Relaxed structures from a DFT study of a vacancy of W in free-standing monolayer WSe2 (2H) under 4% biaxial tension

They can include metastable forms and reference structures, such as a clean host or a free molecule. Learned potentials proposed many of the starting structures, and made any amorphous part.

A slab (Se72W35, charge +2), relaxed in r2SCAN+rVV10:
107
Lattice="20.5869 0 0 -10.2934 17.8287 0 0 0 19" pbc="T T F"
Se 17.123 1.996 7.826
Se 1.717 5.028 7.846
Se -1.759 5.109 7.831
Se 6.815 13.803 7.843
Se 5.057 16.81 7.815
Se 3.378 1.959 7.906
Se 6.85 1.972 7.886
Se 10.269 1.983 7.873
Se 13.691 1.996 7.867
Se -0.079 2.188 7.871
Se 5.144 4.937 7.865
Se 8.567 4.943 7.876
Se 11.989 4.954 7.874
Se 15.412 4.982 7.86
Se 3.439 7.949 7.861
Se 6.861 7.907 7.869
Se 10.283 7.913 7.881
Se 13.714 7.925 7.873
Se -3.443 7.96 7.869
Se 0 7.976 7.859
Se -5.13 10.88 7.877
Se -1.703 10.909 7.873
Se 1.721 10.91 7.867
Se 5.149 10.88 7.877
Se 8.588 10.875 7.899
Se 12.005 10.873 7.887
Se -6.808 13.823 7.895
Se -3.398 13.851 7.884
Se 0.006 13.869 7.874
Se 3.428 13.864 7.893
Se 10.324 13.864 7.938
Se -5.043 16.792 7.881
Se -1.701 16.834 7.886
Se 1.688 16.844 7.872
Se -8.429 16.776 7.961
Se 8.687 16.873 8.307
W -1.736 3.135 9.395
W 10.289 0.011 9.507
W 13.704 0.005 9.488
W 16.901 0.029 9.475
W 5.128 2.961 9.5
W 8.563 2.967 9.505
W 11.98 2.971 9.495
W 15.434 2.993 9.47
W 1.688 3.109 9.525
W 6.851 5.933 9.495
W 10.279 5.935 9.501
W 13.708 5.95 9.495
W -0.008 6.008 9.479
W 3.446 5.975 9.478
W 17.118 5.986 9.494
W -1.716 8.939 9.495
W 1.721 8.937 9.491
W 5.154 8.906 9.494
W 8.563 8.89 9.506
W 12.006 8.897 9.506
W 15.434 8.911 9.501
W 13.743 11.832 9.507
W -3.411 11.874 9.506
W 0.014 11.894 9.501
W 3.433 11.871 9.501
W 6.855 11.866 9.513
W 10.308 11.87 9.53
W 8.475 14.623 9.525
W -5.095 14.819 9.522
W -1.693 14.851 9.51
W 1.703 14.867 9.5
W 5.171 14.872 9.5
W -6.758 17.736 9.475
W -3.397 17.826 9.522
W -8.447 14.759 9.605
Se 8.662 16.916 10.693
Se 0.02 2.142 11.04
Se 3.385 1.947 11.094
Se 6.847 1.987 11.135
Se 10.278 1.988 11.132
Se 13.712 2.001 11.102
Se 17.169 2.009 11.062
Se 5.132 4.947 11.115
Se 8.564 4.949 11.125
Se 11.994 4.949 11.12
Se -1.727 5.022 11.106
Se 15.419 4.96 11.115
Se 1.728 5.066 11.119
Se -3.436 7.947 11.124
Se 3.435 7.939 11.115
Se 6.851 7.902 11.128
Se 10.284 7.906 11.127
Se 13.719 7.915 11.129
Se 0.003 7.961 11.118
Se -5.122 10.868 11.133
Se -1.697 10.9 11.129
Se 1.721 10.9 11.128
Se 5.138 10.87 11.129
Se 8.574 10.859 11.134
Se 12.02 10.857 11.141
Se -3.386 13.842 11.142
Se 0.015 13.865 11.134
Se 3.428 13.866 11.108
Se -8.44 16.667 11.129
Se -1.69 16.833 11.14
Se 1.703 16.848 11.124
Se -6.749 13.752 11.17
Se 6.793 13.804 11.185
Se 10.29 13.831 11.174
Se -5.081 16.802 11.155
Se 5.067 16.83 11.157

A slab (Se72W35, charge +2, net moment 4 μB), relaxed in r2SCAN+rVV10:
107
Lattice="20.5869 0 0 -10.2934 17.8287 0 0 0 19" pbc="T T F"
Se -1.751 5.071 7.849
Se 1.726 5.065 7.84
Se -6.776 13.775 7.848
Se 6.811 13.802 7.835
Se -5.042 16.79 7.838
Se 5.066 16.825 7.835
Se 3.402 1.963 7.901
Se 6.862 1.986 7.875
Se 10.282 1.984 7.87
Se 13.69 1.991 7.88
Se 17.116 2.036 7.872
Se 5.151 4.948 7.875
Se 8.57 4.947 7.878
Se 11.992 4.954 7.874
Se 15.41 4.977 7.877
Se 3.44 7.941 7.876
Se 6.86 7.911 7.87
Se 10.287 7.906 7.874
Se 13.715 7.917 7.871
Se -3.444 7.954 7.869
Se -0.001 7.963 7.878
Se -5.125 10.867 7.868
Se -1.704 10.9 7.872
Se 1.718 10.904 7.87
Se 5.137 10.873 7.871
Se 8.57 10.858 7.879
Se 12.016 10.855 7.876
Se -3.397 13.845 7.878
Se 10.321 13.803 7.87
Se 0.01 13.863 7.869
Se 3.427 13.863 7.891
Se -1.695 16.835 7.876
Se 1.693 16.84 7.871
Se -0.021 2.137 8.037
Se -8.453 16.741 8.037
Se 8.689 16.902 8.33
W 6.887 0 9.499
W 10.293 0.009 9.5
W 16.903 0.055 9.501
W 5.143 2.968 9.5
W 8.574 2.964 9.5
W 11.982 2.976 9.5
W 15.406 2.997 9.5
W -1.816 3.167 9.501
W 1.747 3.178 9.501
W 6.855 5.942 9.5
W 10.283 5.936 9.5
W -3.463 5.996 9.501
W -0.004 5.986 9.501
W 3.444 5.963 9.5
W 13.703 5.951 9.5
W -1.725 8.934 9.5
W 1.723 8.938 9.5
W 5.155 8.907 9.5
W 8.569 8.886 9.5
W 12.006 8.89 9.5
W 15.432 8.909 9.5
W -6.831 11.831 9.499
W 10.3 11.842 9.499
W -3.417 11.866 9.5
W 0.008 11.89 9.5
W 3.431 11.869 9.5
W 6.842 11.857 9.5
W 8.5 14.61 9.5
W -8.458 14.671 9.499
W -5.11 14.831 9.499
W -1.69 14.85 9.5
W 1.702 14.864 9.5
W 5.161 14.864 9.5
W -6.666 17.75 9.499
W 3.397 17.824 9.5
Se 8.686 16.9 10.676
Se -0.021 2.136 10.964
Se -8.455 16.743 10.958
Se 3.402 1.963 11.099
Se 6.862 1.985 11.125
Se 10.282 1.984 11.13
Se 13.69 1.991 11.121
Se 17.116 2.035 11.129
Se 5.151 4.947 11.125
Se 8.57 4.947 11.122
Se 11.991 4.954 11.126
Se 15.409 4.977 11.124
Se 3.44 7.941 11.124
Se 6.86 7.911 11.13
Se 10.287 7.906 11.126
Se 13.715 7.917 11.129
Se -3.444 7.955 11.132
Se -0.001 7.963 11.123
Se -5.126 10.867 11.132
Se -1.705 10.901 11.129
Se 1.718 10.904 11.131
Se 5.138 10.874 11.129
Se 8.57 10.859 11.12
Se 12.016 10.855 11.123
Se -3.397 13.845 11.122
Se 10.322 13.803 11.128
Se 0.01 13.863 11.13
Se 3.427 13.863 11.109
Se -1.695 16.835 11.124
Se 1.693 16.84 11.129
Se -1.751 5.071 11.152
Se 1.726 5.065 11.161
Se -6.776 13.776 11.15
Se 6.811 13.802 11.165
Se -5.043 16.789 11.16
Se 5.066 16.825 11.165

A slab (Se72W35, charge +2, net moment 2 μB), relaxed in r2SCAN+rVV10:
107
Lattice="20.5869 0 0 -10.2934 17.8287 0 0 0 19" pbc="T T F"
Se 1.725 5.065 7.842
Se -6.776 13.773 7.849
Se 6.809 13.801 7.834
Se -5.043 16.788 7.839
Se 5.062 16.824 7.834
Se 3.398 1.96 7.905
Se 6.858 1.986 7.876
Se 10.279 1.984 7.87
Se 13.687 1.992 7.88
Se 17.112 2.034 7.871
Se 5.149 4.948 7.875
Se 8.568 4.947 7.878
Se 11.989 4.954 7.875
Se 15.408 4.978 7.876
Se -1.752 5.072 7.851
Se 3.438 7.943 7.877
Se 6.858 7.91 7.871
Se 10.285 7.906 7.875
Se 13.714 7.917 7.872
Se -3.445 7.954 7.87
Se -0.002 7.964 7.878
Se -5.126 10.866 7.869
Se -1.705 10.9 7.873
Se 1.717 10.904 7.87
Se 5.136 10.874 7.871
Se 8.569 10.859 7.88
Se 12.015 10.854 7.877
Se -3.397 13.844 7.878
Se 10.321 13.803 7.871
Se 0.008 13.863 7.87
Se 3.426 13.863 7.892
Se -1.696 16.835 7.876
Se 1.691 16.84 7.871
Se -0.023 2.136 8.042
Se -8.453 16.738 8.039
Se 8.685 16.901 8.329
W 6.886 -0.002 9.5
W 10.291 0.011 9.5
W 16.898 0.054 9.499
W 5.14 2.97 9.501
W 8.572 2.964 9.5
W 11.978 2.976 9.5
W 15.404 2.998 9.5
W -1.819 3.165 9.499
W 1.741 3.179 9.505
W 6.853 5.941 9.501
W 10.281 5.936 9.501
W -0.005 5.989 9.502
W 3.444 5.965 9.501
W 13.701 5.951 9.501
W 17.122 5.994 9.502
W -1.725 8.934 9.501
W 1.721 8.938 9.501
W 5.154 8.909 9.501
W 8.568 8.886 9.501
W 12.004 8.889 9.501
W 15.431 8.909 9.501
W -6.832 11.829 9.501
W 10.299 11.842 9.5
W -3.418 11.865 9.501
W 0.008 11.89 9.501
W 3.43 11.869 9.5
W 6.84 11.856 9.5
W 8.497 14.609 9.5
W -8.457 14.669 9.499
W -5.111 14.829 9.5
W -1.692 14.85 9.5
W 1.7 14.864 9.5
W 5.16 14.865 9.5
W -6.665 17.748 9.501
W 3.395 17.826 9.5
Se 8.683 16.902 10.673
Se -0.018 2.14 10.968
Se -8.456 16.74 10.958
Se 3.401 1.96 11.099
Se 6.859 1.985 11.125
Se 10.279 1.984 11.131
Se 13.688 1.992 11.121
Se 17.112 2.033 11.128
Se 5.149 4.948 11.127
Se 8.568 4.947 11.123
Se 11.989 4.954 11.126
Se 15.407 4.977 11.125
Se 3.439 7.943 11.125
Se 6.858 7.911 11.13
Se 10.284 7.906 11.127
Se 13.713 7.917 11.13
Se -3.445 7.954 11.133
Se -0.002 7.964 11.124
Se -5.126 10.867 11.133
Se -1.705 10.901 11.129
Se 1.717 10.904 11.131
Se 5.136 10.874 11.13
Se 8.569 10.859 11.12
Se 12.015 10.854 11.124
Se -3.397 13.844 11.123
Se 10.321 13.803 11.128
Se 0.008 13.864 11.131
Se 3.426 13.864 11.109
Se -1.696 16.835 11.124
Se 1.691 16.84 11.129
Se -1.752 5.069 11.152
Se 1.726 5.069 11.162
Se -6.776 13.774 11.152
Se 6.809 13.801 11.166
Se -5.043 16.788 11.162
Se 5.063 16.825 11.166

A slab (Se72W35, charge +2), relaxed in r2SCAN+rVV10:
107
Lattice="20.5869 0 0 -10.2934 17.8287 0 0 0 19" pbc="T T F"
Se -1.748 5.088 7.843
Se 5.074 16.802 7.85
Se 17.168 1.95 7.876
Se 3.378 1.966 7.908
Se 6.856 1.976 7.886
Se 10.286 1.985 7.878
Se 13.72 1.988 7.87
Se -0.072 2.186 7.86
Se 5.147 4.942 7.869
Se 8.576 4.947 7.88
Se 1.715 5.019 7.855
Se 12.004 4.952 7.879
Se 15.432 4.959 7.873
Se -3.442 7.948 7.875
Se 3.439 7.948 7.864
Se 6.867 7.919 7.874
Se 10.289 7.922 7.881
Se 13.717 7.922 7.878
Se -0.002 7.966 7.865
Se -5.134 10.88 7.875
Se -1.709 10.902 7.873
Se 1.713 10.903 7.87
Se 5.139 10.884 7.876
Se 8.586 10.897 7.887
Se 12 10.892 7.88
Se -6.807 13.828 7.88
Se 6.788 13.801 7.859
Se -3.402 13.851 7.88
Se 0 13.866 7.875
Se 3.407 13.854 7.874
Se 10.309 13.912 7.934
Se 8.475 16.731 7.935
Se -5.044 16.798 7.875
Se -1.698 16.836 7.884
Se 1.694 16.836 7.873
Se -8.445 16.8 7.96
W -1.704 3.118 9.419
W 10.294 0.007 9.504
W 13.694 0.002 9.49
W 5.134 2.965 9.499
W 8.571 2.969 9.503
W 12.004 2.968 9.496
W 15.446 2.974 9.485
W 1.688 3.1 9.535
W 6.857 5.938 9.494
W 10.29 5.941 9.499
W 13.72 5.943 9.498
W -0.004 6.002 9.486
W 3.448 5.976 9.481
W 17.129 5.977 9.502
W -1.719 8.933 9.497
W 1.718 8.931 9.491
W 5.153 8.912 9.493
W 8.573 8.912 9.501
W 12.007 8.911 9.5
W 15.435 8.912 9.5
W 13.74 11.847 9.498
W -3.417 11.874 9.501
W 0.004 11.889 9.498
W 3.422 11.877 9.498
W 6.848 11.859 9.507
W 10.298 11.889 9.513
W -5.1 14.826 9.513
W 5.112 14.837 9.498
W 8.451 14.791 9.488
W -1.7 14.852 9.506
W 1.703 14.854 9.498
W -6.765 17.742 9.467
W -3.395 17.827 9.516
W 6.744 17.753 9.508
W -8.445 14.792 9.578
Se 0.036 2.117 11.043
Se 3.393 1.944 11.093
Se 6.853 1.988 11.128
Se 10.291 1.988 11.123
Se 13.73 1.987 11.11
Se 17.204 1.971 11.062
Se 12.005 4.949 11.116
Se 15.433 4.946 11.119
Se -1.721 5.019 11.118
Se 5.139 4.951 11.112
Se 8.572 4.953 11.117
Se 1.733 5.065 11.123
Se -3.438 7.944 11.124
Se 3.438 7.942 11.113
Se 6.861 7.916 11.118
Se 10.29 7.919 11.119
Se 13.719 7.919 11.121
Se 0.001 7.959 11.118
Se -5.132 10.875 11.124
Se -1.707 10.899 11.124
Se 1.714 10.897 11.121
Se 5.133 10.879 11.123
Se 8.581 10.887 11.128
Se 12.009 10.885 11.126
Se -3.397 13.845 11.133
Se 6.794 13.822 11.147
Se 0.005 13.862 11.127
Se 3.407 13.853 11.122
Se 10.272 13.893 11.12
Se -8.436 16.675 11.139
Se -5.088 16.804 11.145
Se -1.691 16.833 11.133
Se 1.702 16.838 11.121
Se 5.054 16.807 11.137
Se 8.438 16.804 11.057
Se -6.762 13.773 11.157

A slab (Se72W35, charge +2), relaxed in r2SCAN+rVV10:
107
Lattice="20.5869 0 0 -10.2934 17.8287 0 0 0 19" pbc="T T F"
Se 17.04 2.041 7.828
Se -1.769 5.025 7.845
Se 1.726 5.059 7.809
Se 6.788 13.811 7.844
Se -5 16.785 7.845
Se 3.445 1.965 7.851
Se 6.878 1.984 7.868
Se 10.278 1.987 7.875
Se 13.666 1.993 7.887
Se 5.164 4.959 7.867
Se 8.574 4.957 7.877
Se 11.981 4.966 7.868
Se 15.397 4.993 7.881
Se -0.005 7.944 7.882
Se 3.445 7.94 7.872
Se 6.864 7.928 7.866
Se 10.284 7.928 7.879
Se 13.707 7.935 7.869
Se -3.447 7.954 7.855
Se -5.127 10.879 7.868
Se -1.701 10.895 7.869
Se 1.72 10.898 7.867
Se 5.146 10.885 7.884
Se 8.585 10.889 7.89
Se 11.999 10.89 7.874
Se -6.784 13.806 7.864
Se -3.386 13.842 7.869
Se 0.011 13.858 7.875
Se 3.417 13.865 7.898
Se 10.323 13.888 7.922
Se -8.356 16.747 7.91
Se -1.686 16.83 7.877
Se 1.682 16.836 7.868
Se 5.06 16.842 7.863
Se -0.012 1.925 8.296
Se 8.639 16.867 8.33
W -6.697 17.737 9.441
W 6.91 0.004 9.503
W 10.293 0.005 9.506
W 16.909 0.127 9.508
W 5.153 2.964 9.482
W 8.57 2.972 9.5
W 11.969 2.995 9.502
W 15.387 3.002 9.5
W 18.638 3.121 9.491
W 1.864 3.203 9.474
W -0.007 5.941 9.488
W 10.282 5.949 9.5
W -3.455 6.005 9.494
W 3.438 5.951 9.488
W 6.861 5.958 9.496
W 13.684 5.966 9.497
W -1.735 8.925 9.494
W 1.725 8.931 9.496
W 5.159 8.907 9.501
W 8.564 8.908 9.505
W 12.005 8.921 9.499
W 15.436 8.912 9.493
W 13.746 11.842 9.495
W -3.408 11.872 9.497
W 0.012 11.879 9.5
W 3.422 11.869 9.506
W 6.858 11.876 9.513
W 10.304 11.884 9.518
W 8.451 14.613 9.526
W -5.084 14.821 9.499
W -1.692 14.844 9.502
W 1.697 14.868 9.506
W 5.144 14.864 9.511
W 3.365 17.818 9.506
W -8.415 14.76 9.557
Se 0.006 1.914 10.669
Se 8.621 16.877 10.703
Se 3.428 1.945 11.078
Se 6.862 1.991 11.125
Se 10.275 1.991 11.13
Se 13.667 1.998 11.118
Se 5.156 4.949 11.11
Se -1.763 5.025 11.137
Se 8.57 4.958 11.12
Se 11.984 4.969 11.131
Se 15.4 4.997 11.113
Se -0.006 7.937 11.103
Se 3.44 7.93 11.117
Se 6.86 7.92 11.135
Se 10.288 7.925 11.123
Se 13.712 7.934 11.123
Se -3.447 7.953 11.131
Se -5.124 10.873 11.121
Se -1.704 10.89 11.125
Se 1.715 10.89 11.134
Se 5.139 10.876 11.13
Se 8.581 10.877 11.133
Se 12.015 10.881 11.131
Se -3.387 13.84 11.13
Se 0.007 13.855 11.131
Se 3.411 13.862 11.118
Se 10.315 13.863 11.148
Se -8.388 16.693 11.089
Se -5.055 16.8 11.134
Se -1.692 16.83 11.131
Se 1.681 16.837 11.144
Se 17.045 2.051 11.172
Se 1.726 5.044 11.156
Se -6.743 13.766 11.153
Se 6.775 13.805 11.191
Se 5.057 16.848 11.155

A slab (Se72W35), relaxed in r2SCAN+rVV10:
107
Lattice="20.5869 0 0 -10.2934 17.8287 0 0 0 19" pbc="T T F"
Se 17.19 1.937 7.911
Se 3.377 1.973 7.913
Se 6.86 1.979 7.887
Se 10.291 1.985 7.879
Se 13.727 1.988 7.872
Se -0.06 2.164 7.889
Se 5.152 4.944 7.874
Se 8.579 4.95 7.881
Se 1.718 5.025 7.87
Se 12.009 4.953 7.881
Se 15.441 4.95 7.885
Se -1.743 5.077 7.867
Se -3.437 7.945 7.88
Se 6.867 7.922 7.88
Se 10.291 7.922 7.881
Se 13.721 7.919 7.879
Se -0.001 7.965 7.872
Se 3.438 7.95 7.87
Se -5.127 10.875 7.87
Se -1.709 10.897 7.875
Se 1.71 10.9 7.875
Se 5.131 10.878 7.881
Se 8.578 10.895 7.887
Se 12.001 10.892 7.873
Se -6.802 13.828 7.871
Se -3.396 13.847 7.873
Se 3.396 13.844 7.872
Se 6.768 13.779 7.868
Se -0.002 13.859 7.874
Se 10.315 13.914 7.912
Se 8.455 16.693 7.891
Se -8.392 16.8 7.892
Se -5.027 16.799 7.869
Se -1.695 16.832 7.881
Se 1.688 16.83 7.869
Se 5.083 16.803 7.869
W -1.685 3.105 9.445
W 8.448 14.815 9.445
W -6.763 17.733 9.447
W 6.907 -0.002 9.515
W 10.293 0.001 9.501
W 13.68 -0.001 9.486
W 5.136 2.964 9.501
W 8.577 2.97 9.504
W 12.009 2.97 9.498
W 15.45 2.964 9.499
W 6.861 5.941 9.499
W 10.293 5.942 9.501
W 13.725 5.942 9.503
W -3.453 5.982 9.513
W 0 6.009 9.5
W 3.453 5.982 9.488
W -1.717 8.933 9.503
W 1.717 8.932 9.5
W 5.148 8.912 9.502
W 8.577 8.913 9.504
W 12.009 8.913 9.498
W 15.438 8.913 9.501
W -6.84 11.846 9.487
W 6.839 11.845 9.515
W -3.416 11.874 9.499
W 0 11.885 9.502
W 3.416 11.874 9.504
W 10.293 11.895 9.501
W -5.09 14.823 9.502
W -1.699 14.848 9.504
W 1.699 14.848 9.499
W 5.09 14.824 9.5
W 1.685 3.105 9.554
W -8.448 14.815 9.555
W 6.763 17.734 9.553
Se 3.396 1.937 11.088
Se 6.859 1.988 11.129
Se 10.296 1.985 11.123
Se 13.727 1.98 11.114
Se 17.21 1.973 11.086
Se 0.059 2.163 11.108
Se 5.145 4.949 11.116
Se 12.008 4.95 11.12
Se 15.435 4.944 11.127
Se -1.718 5.024 11.13
Se 8.577 4.953 11.121
Se 1.742 5.076 11.133
Se -3.439 7.95 11.132
Se 3.437 7.944 11.123
Se 6.865 7.918 11.124
Se 10.295 7.922 11.121
Se 13.719 7.922 11.123
Se 0.001 7.964 11.13
Se -5.132 10.878 11.122
Se -1.71 10.9 11.129
Se 1.708 10.897 11.129
Se 5.127 10.875 11.133
Se 8.586 10.892 11.129
Se 12.008 10.896 11.115
Se -6.769 13.78 11.133
Se -3.397 13.844 11.13
Se 3.396 13.847 11.13
Se 6.802 13.828 11.131
Se 0.002 13.859 11.129
Se 10.271 13.915 11.088
Se -8.456 16.694 11.109
Se -5.084 16.804 11.132
Se -1.689 16.83 11.133
Se 1.695 16.833 11.121
Se 5.027 16.799 11.131
Se 8.392 16.801 11.107

A slab (Se72W35, net moment 2 μB), relaxed in r2SCAN+rVV10:
107
Lattice="20.5869 0 0 -10.2934 17.8287 0 0 0 19" pbc="T T F"
Se 5.077 16.795 7.841
Se 17.21 1.949 7.879
Se 6.845 1.978 7.891
Se 10.291 1.979 7.874
Se 13.734 1.979 7.864
Se -0.03 2.207 7.885
Se 5.146 4.934 7.88
Se 8.577 4.94 7.88
Se 12.013 4.944 7.876
Se 15.447 4.948 7.874
Se 1.726 5.042 7.876
Se -1.736 5.097 7.858
Se 6.866 7.909 7.872
Se 10.296 7.907 7.874
Se 13.726 7.912 7.878
Se -3.44 7.956 7.877
Se -0.001 7.978 7.869
Se 3.438 7.953 7.868
Se -5.135 10.881 7.875
Se -1.716 10.908 7.874
Se 1.708 10.908 7.868
Se 5.133 10.878 7.863
Se 8.578 10.872 7.873
Se 12.014 10.873 7.878
Se -6.808 13.815 7.875
Se 3.401 13.848 7.861
Se 6.801 13.796 7.852
Se -3.413 13.854 7.881
Se -0.006 13.866 7.87
Se 10.3 13.851 7.881
Se 8.457 16.711 7.862
Se -5.087 16.804 7.878
Se -1.709 16.835 7.881
Se 1.694 16.832 7.867
Se 3.354 1.955 7.957
Se -8.522 16.791 7.998
W -1.675 3.129 9.439
W 10.293 0.001 9.497
W 5.13 2.963 9.518
W 8.577 2.961 9.502
W 12.015 2.96 9.492
W 15.463 2.957 9.48
W 6.859 5.933 9.498
W 10.296 5.93 9.496
W 13.732 5.932 9.497
W -3.453 5.989 9.504
W 0.002 6.026 9.5
W 3.457 5.99 9.494
W -1.718 8.942 9.501
W 1.718 8.943 9.495
W 5.152 8.916 9.492
W 8.579 8.896 9.494
W 12.01 8.896 9.498
W 15.436 8.916 9.503
W 6.841 11.842 9.491
W 13.745 11.846 9.502
W -3.425 11.878 9.503
W -0.001 11.894 9.497
W 3.422 11.878 9.491
W 10.293 11.865 9.494
W -8.506 14.76 9.512
W -5.113 14.832 9.512
W 1.702 14.85 9.492
W 5.107 14.827 9.481
W 8.501 14.771 9.468
W -1.705 14.852 9.503
W -6.776 17.727 9.528
W 6.796 17.715 9.472
W -3.411 17.824 9.513
W 3.408 17.822 9.482
W 1.681 3.136 9.569
Se 17.238 1.947 11.044
Se 8.506 16.78 11.022
Se 3.389 1.956 11.125
Se 6.86 1.981 11.131
Se 10.301 1.979 11.12
Se 13.745 1.975 11.105
Se 0.042 2.222 11.131
Se 8.579 4.945 11.118
Se 12.014 4.939 11.114
Se 15.445 4.931 11.116
Se -1.723 5.043 11.125
Se 5.147 4.953 11.124
Se 1.742 5.105 11.145
Se 6.864 7.914 11.116
Se 10.294 7.907 11.118
Se 13.723 7.908 11.121
Se -3.438 7.953 11.129
Se 0.001 7.98 11.128
Se 3.442 7.959 11.119
Se -5.135 10.879 11.131
Se -1.711 10.908 11.127
Se 1.714 10.909 11.121
Se 5.134 10.881 11.12
Se 8.575 10.874 11.114
Se 12.008 10.873 11.118
Se -6.809 13.803 11.142
Se -3.405 13.849 11.131
Se 6.809 13.815 11.112
Se 0.004 13.866 11.125
Se 3.41 13.853 11.114
Se 10.279 13.854 11.101
Se -8.488 16.739 11.085
Se -1.695 16.833 11.127
Se 1.707 16.833 11.113
Se 5.085 16.801 11.111
Se -5.074 16.794 11.159

A slab (Se72W35, net moment 4 μB), relaxed in r2SCAN+rVV10:
107
Lattice="20.5869 0 0 -10.2934 17.8287 0 0 0 19" pbc="T T F"
Se 3.409 1.97 7.901
Se 6.865 1.986 7.88
Se 10.294 1.987 7.877
Se 13.723 1.986 7.88
Se 17.18 1.968 7.904
Se -1.727 5.044 7.861
Se 1.727 5.044 7.861
Se 5.151 4.956 7.879
Se 8.58 4.955 7.88
Se 12.008 4.955 7.881
Se 15.436 4.954 7.88
Se -3.437 7.946 7.875
Se 3.437 7.947 7.874
Se 6.866 7.924 7.878
Se 10.294 7.924 7.88
Se 13.721 7.923 7.878
Se 0 7.962 7.874
Se -5.132 10.881 7.875
Se -1.71 10.901 7.874
Se 1.71 10.901 7.874
Se 5.132 10.882 7.874
Se 8.579 10.893 7.88
Se 12.008 10.893 7.881
Se -6.791 13.814 7.861
Se 6.791 13.814 7.862
Se -3.401 13.851 7.875
Se 0 13.863 7.874
Se 3.4 13.851 7.875
Se 10.293 13.893 7.902
Se -5.064 16.806 7.86
Se -1.695 16.836 7.875
Se 1.695 16.836 7.875
Se 5.063 16.806 7.861
Se 0 2.105 7.964
Se -8.475 16.78 7.968
Se 8.472 16.778 7.962
W 10.293 0.005 9.5
W 13.688 -0.001 9.501
W 5.145 2.973 9.5
W 8.581 2.974 9.5
W 12.008 2.973 9.501
W 15.442 2.972 9.501
W -1.72 3.112 9.5
W 1.724 3.11 9.5
W 6.864 5.946 9.5
W 10.294 5.945 9.5
W 13.724 5.946 9.501
W -3.447 5.978 9.501
W 0 5.999 9.5
W 3.447 5.98 9.5
W -5.149 8.915 9.501
W -1.718 8.933 9.501
W 1.718 8.933 9.5
W 5.148 8.916 9.5
W 8.578 8.914 9.5
W 12.01 8.913 9.501
W -6.84 11.858 9.5
W -3.419 11.877 9.501
W -0.001 11.888 9.5
W 3.418 11.877 9.5
W 6.84 11.857 9.5
W 10.293 11.889 9.5
W -8.465 14.78 9.5
W -5.102 14.834 9.5
W 5.1 14.833 9.501
W 8.464 14.784 9.501
W -1.7 14.854 9.5
W 1.699 14.853 9.501
W -6.738 17.77 9.499
W -3.395 17.827 9.5
W 6.742 17.765 9.501
Se 0 2.106 11.037
Se -8.476 16.781 11.03
Se 8.472 16.778 11.039
Se 3.409 1.97 11.098
Se 6.865 1.986 11.12
Se 10.294 1.987 11.123
Se 13.723 1.986 11.121
Se 17.181 1.968 11.097
Se -1.727 5.044 11.14
Se 1.727 5.044 11.139
Se 5.151 4.956 11.12
Se 8.579 4.955 11.12
Se 12.008 4.955 11.121
Se 15.436 4.954 11.122
Se -3.437 7.946 11.126
Se 3.437 7.946 11.126
Se 6.866 7.924 11.122
Se 10.294 7.924 11.121
Se 13.721 7.923 11.123
Se 0 7.962 11.126
Se -5.132 10.882 11.126
Se -1.71 10.901 11.127
Se 1.71 10.901 11.127
Se 5.132 10.882 11.126
Se 8.579 10.893 11.121
Se 12.008 10.893 11.12
Se -6.791 13.815 11.14
Se 6.791 13.814 11.139
Se -3.401 13.851 11.125
Se 0 13.863 11.127
Se 3.4 13.851 11.126
Se 10.293 13.893 11.099
Se -5.064 16.806 11.14
Se -1.695 16.836 11.126
Se 1.695 16.836 11.126
Se 5.063 16.805 11.14
